Relaxed surfaces of SnPb4Te5 (I4/mmm)

Miller indices refer to the conventional cell with roughly a = 4.6 Å, c = 32.3 Å. A slab's termination, or an adsorbate's site, needn't be the most stable one. Unless it was free, the lattice is the bulk crystal's, which may come from another functional.

A (110) slab (16 Pb, 4 Sn and 20 Te atoms), relaxed in r2SCAN+rVV10:
40
Lattice="6.4627 0 0 -3.2314 16.1552 0 0 0 24.1141" pbc="T T F"
Te 0 3.187 7.16
Te 3.231 6.47 7.152
Te 0 9.685 7.152
Te 3.231 12.968 7.16
Te 3.231 0 7.284
Pb 3.231 3.247 7.411
Pb 0 6.431 7.41
Pb 3.231 9.724 7.41
Pb 0 12.909 7.411
Sn 0 0 7.453
Sn 3.231 0 10.221
Pb 0 3.232 10.232
Pb 3.231 6.44 10.227
Pb 0 9.715 10.227
Pb 3.231 12.923 10.232
Te 0 0 10.384
Te 3.231 3.191 10.448
Te 0 6.47 10.448
Te 3.231 9.685 10.448
Te 0 12.964 10.448
Te 3.231 0 13.73
Te 0 3.191 13.666
Te 3.231 6.47 13.666
Te 0 9.685 13.666
Te 3.231 12.964 13.666
Sn 0 0 13.893
Pb 3.231 3.232 13.882
Pb 0 6.44 13.887
Pb 3.231 9.715 13.887
Pb 0 12.923 13.882
Sn 3.231 0 16.661
Pb 0 3.247 16.703
Pb 3.231 6.431 16.704
Pb 0 9.724 16.704
Pb 3.231 12.909 16.703
Te 0 0 16.83
Te 3.231 3.187 16.955
Te 0 6.47 16.962
Te 3.231 9.685 16.962
Te 0 12.968 16.955

A (001) slab (4 Pb, 1 Sn and 5 Te atoms), relaxed in r2SCAN+rVV10 with the first 2 atoms held:
10
Lattice="4.5698 0 0 0 4.5698 0 0 0 27.3583" pbc="T T F"
Pb 0 0 13.703
Te 2.285 2.285 13.746
Te 2.285 2.285 7.248
Pb 0 0 7.389
Pb 2.285 2.285 10.385
Te 0 0 10.456
Te 0 0 16.954
Sn 2.285 2.285 17.023
Pb 0 0 20.003
Te 2.285 2.285 20.069

A (112) slab (32 Pb, 8 Sn and 40 Te atoms), relaxed in r2SCAN+rVV10:
80
Lattice="6.4627 0 0 0 32.9505 0 0 0 27.0944" pbc="T T F"
Te 0 15.756 7.37
Sn 3.231 15.942 7.567
Te 3.231 2.501 7.83
Te 3.231 18.88 7.817
Pb 0 2.644 8.105
Pb 0 18.77 8.058
Te 0 5.659 8.432
Te 0 22.161 8.424
Pb 3.231 5.486 8.645
Pb 3.231 22.171 8.699
Te 3.231 8.871 9.042
Te 3.231 25.322 9.036
Pb 0 8.894 9.301
Pb 0 25.223 9.282
Te 0 12.07 9.681
Te 0 28.554 9.656
Pb 3.231 11.92 9.88
Pb 3.231 28.471 9.891
Sn 0 15.157 10.202
Te 3.231 15.207 10.401
Te 3.231 31.654 10.4
Sn 0 31.537 10.499
Pb 3.231 1.879 10.797
Pb 3.231 18.364 10.921
Te 0 1.88 11.037
Te 0 18.317 11.073
Pb 0 21.51 11.431
Pb 0 5.048 11.507
Te 3.231 5.067 11.674
Te 3.231 21.538 11.659
Pb 3.231 8.254 12.068
Pb 3.231 24.77 12.087
Te 0 8.243 12.266
Te 0 24.696 12.27
Pb 0 11.455 12.729
Pb 0 27.905 12.694
Te 3.231 11.46 12.883
Te 3.231 27.916 12.88
Sn 3.231 31.128 13.311
Te 0 31.071 13.382
Te 0 14.552 13.712
Sn 3.231 14.495 13.783
Te 3.231 1.212 14.211
Te 3.231 17.707 14.215
Pb 0 1.217 14.365
Pb 0 17.718 14.401
Te 0 4.429 14.829
Te 0 20.927 14.824
Pb 3.231 4.419 15.026
Pb 3.231 20.853 15.007
Te 3.231 7.606 15.42
Te 3.231 24.086 15.436
Pb 0 7.625 15.587
Pb 0 24.113 15.664
Te 0 27.306 16.021
Te 0 10.793 16.057
Pb 3.231 27.259 16.174
Pb 3.231 10.794 16.297
Sn 0 14.086 16.595
Te 3.231 13.969 16.695
Te 3.231 30.416 16.694
Sn 0 30.466 16.892
Pb 3.231 0.752 17.215
Pb 3.231 17.152 17.203
Te 0 0.603 17.413
Te 0 17.069 17.438
Pb 0 3.778 17.793
Pb 0 20.4 17.813
Te 3.231 3.801 18.052
Te 3.231 20.301 18.059
Pb 3.231 7.186 18.45
Pb 3.231 23.452 18.396
Te 0 7.013 18.663
Te 0 23.462 18.67
Pb 0 10.028 18.99
Pb 0 26.853 19.037
Te 3.231 10.172 19.264
Te 3.231 26.743 19.277
Sn 3.231 29.681 19.527
Te 0 29.867 19.725

A (114) slab (16 Pb, 4 Sn and 20 Te atoms), relaxed in r2SCAN+rVV10:
40
Lattice="6.4627 0 0 3.2314 17.4 0 0 0 25.8144" pbc="T T F"
Te 3.231 12.033 7.254
Pb 6.463 12.025 7.531
Te 6.463 4.795 7.776
Pb 3.231 4.88 8.056
Te 6.463 14.901 8.461
Sn 3.231 14.722 8.564
Te 3.231 7.77 8.935
Pb 6.463 7.557 9.111
Te 6.463 0.586 9.479
Pb 3.231 0.546 9.747
Pb 3.231 10.873 10.065
Te 6.463 10.836 10.296
Pb 6.463 3.539 10.568
Te 3.231 3.602 10.82
Sn 6.463 13.799 11.281
Te 3.231 13.799 11.387
Pb 3.231 6.689 11.875
Te 6.463 6.581 11.991
Pb 3.231 16.936 12.362
Te 6.463 16.784 12.527
Te 3.231 9.615 13.287
Pb 6.463 9.462 13.452
Te 6.463 2.418 13.823
Pb 3.231 2.309 13.939
Te 6.463 12.599 14.427
Sn 3.231 12.599 14.533
Te 3.231 5.397 14.994
Pb 6.463 5.459 15.246
Te 3.231 15.563 15.518
Pb 6.463 15.526 15.749
Pb 3.231 8.452 16.068
Te 6.463 8.413 16.335
Pb 6.463 1.442 16.704
Te 3.231 1.229 16.88
Sn 6.463 11.677 17.251
Te 3.231 11.498 17.354
Pb 3.231 4.118 17.758
Te 6.463 4.204 18.038
Pb 3.231 14.374 18.284
Te 6.463 14.365 18.56
